Relaxed surfaces of BaPdSn3 (I4mm)

Miller indices refer to the conventional cell with roughly a = 4.9 Å, c = 11.3 Å. A slab's termination, or an adsorbate's site, needn't be the most stable one. Unless it was free, the lattice is the bulk crystal's, which may come from another functional.

A (112) slab (5 Ba, 5 Pd and 15 Sn atoms), relaxed in r2SCAN with the first 7 atoms held:
25
Lattice="6.6096 0 0 0 6.9807 0 0 0 29.066" pbc="T T F"
Sn 3.76 3.49 12.274
Pd 6.259 0 13.828
Sn 4.386 1.745 14.718
Ba 1.078 3.49 14.716
Sn 4.386 5.236 14.718
Sn 1.917 0 15.238
Pd 4.416 3.49 16.792
Pd 3.058 0 8.617
Sn 1.231 1.876 8.804
Ba 4.534 3.49 8.842
Sn 1.231 5.105 8.804
Sn 5.597 0 9.11
Pd 1.417 3.49 11.009
Sn 6.179 1.701 11.729
Sn 6.179 5.28 11.729
Ba 2.867 0 11.759
Ba 5.872 0 17.567
Sn 2.55 1.756 17.7
Sn 2.55 5.224 17.7
Sn 0.065 3.49 18.255
Pd 2.74 0 19.74
Ba 4.03 3.49 20.643
Sn 0.808 1.701 20.665
Sn 0.808 5.28 20.665
Sn 5.064 0 21.054

A (103) slab (5 Ba, 5 Pd and 15 Sn atoms), relaxed in r2SCAN with the first 8 atoms held:
25
Lattice="4.9361 0 0 -2.4681 9.2912 0 0 0 29.2188" pbc="T T F"
Sn 2.468 5.087 12.373
Sn 0 0.053 13.903
Sn 0 3.12 13.864
Ba 0 6.78 14.607
Pd 2.468 3.797 14.757
Sn 2.468 1.153 15.355
Sn 2.468 8.478 16.846
Sn 2.468 5.41 16.885
Sn 0.001 7.91 7.747
Sn 2.468 1.523 8.002
Ba 2.47 5.241 8.646
Pd 0 2.198 9.046
Sn 2.469 8.883 9.328
Sn 0.001 7.089 10.831
Sn 0 4.024 10.917
Ba 2.469 1.401 11.662
Pd 2.469 7.712 11.786
Ba 0 2.846 17.535
Pd 0 9.216 17.772
Sn -0.002 6.552 18.258
Sn 2.47 1.548 19.914
Sn 2.467 4.508 19.893
Ba 2.468 8.219 20.403
Pd -0.001 5.103 20.481
Sn 0.003 2.597 21.48

A (101) slab (6 Ba, 6 Pd and 18 Sn atoms), relaxed in r2SCAN with the first 12 atoms held:
30
Lattice="6.6096 0 0 -2.9233 9.1582 0 0 0 29.3557" pbc="T T F"
Ba 4.765 0.743 12.419
Ba -0.002 5.322 12.419
Sn 1.463 2.072 13.55
Sn 3.306 6.651 13.55
Pd 3.336 3.978 14.001
Pd -1.43 8.557 14.001
Sn 5.604 3.065 15.075
Sn 0.837 7.645 15.075
Sn 6.229 0.153 15.809
Sn 1.463 4.732 15.809
Ba 2.922 1.485 16.937
Ba -1.845 6.064 16.937
Ba 6.586 0.016 8.155
Sn 3.301 1.332 9.015
Sn -1.427 5.874 9.095
Pd 5.142 3.203 9.709
Pd 0.34 7.867 9.706
Sn 0.929 2.424 10.421
Sn 2.628 6.802 10.416
Sn 3.27 4.043 11.302
Sn -1.574 8.571 11.327
Sn 1.453 7.4 18.019
Sn -0.282 2.777 18.147
Pd 6.297 0.09 18.52
Pd 1.549 4.741 18.533
Sn 3.84 3.717 19.581
Sn -0.889 8.396 19.603
Sn 4.478 0.887 20.406
Sn -0.33 5.423 20.42
Ba 2.885 6.807 21.138

A (100) slab (6 Ba, 6 Pd and 18 Sn atoms), relaxed in r2SCAN:
30
Lattice="4.9361 0 0 0 11.2258 0 0 0 28.1403" pbc="T T F"
Sn 2.468 8.491 7.79
Sn 0 6.703 7.868
Sn 2.468 2.904 7.977
Ba 0 11.22 7.958
Pd 0 4.053 8.222
Sn 2.468 0.939 10.323
Sn 0 2.73 10.436
Ba 2.468 5.64 10.402
Sn 0 8.4 10.359
Pd 2.468 9.501 10.357
Sn 2.468 8.372 12.826
Ba 0 11.168 12.834
Sn 2.468 2.772 12.855
Pd 0 3.88 12.865
Sn 0 6.555 12.852
Sn 2.468 0.942 15.288
Sn 0 2.759 15.314
Ba 2.468 5.555 15.306
Sn 0 8.385 15.285
Pd 2.468 9.493 15.275
Ba 0 0.027 17.739
Sn 2.468 8.343 17.704
Sn 2.468 2.787 17.781
Pd 0 3.888 17.784
Sn 0 6.552 17.818
Pd 2.468 9.666 19.918
Ba 2.468 5.607 20.182
Sn 0 8.517 20.163
Sn 2.468 1.09 20.273
Sn 0 2.878 20.35
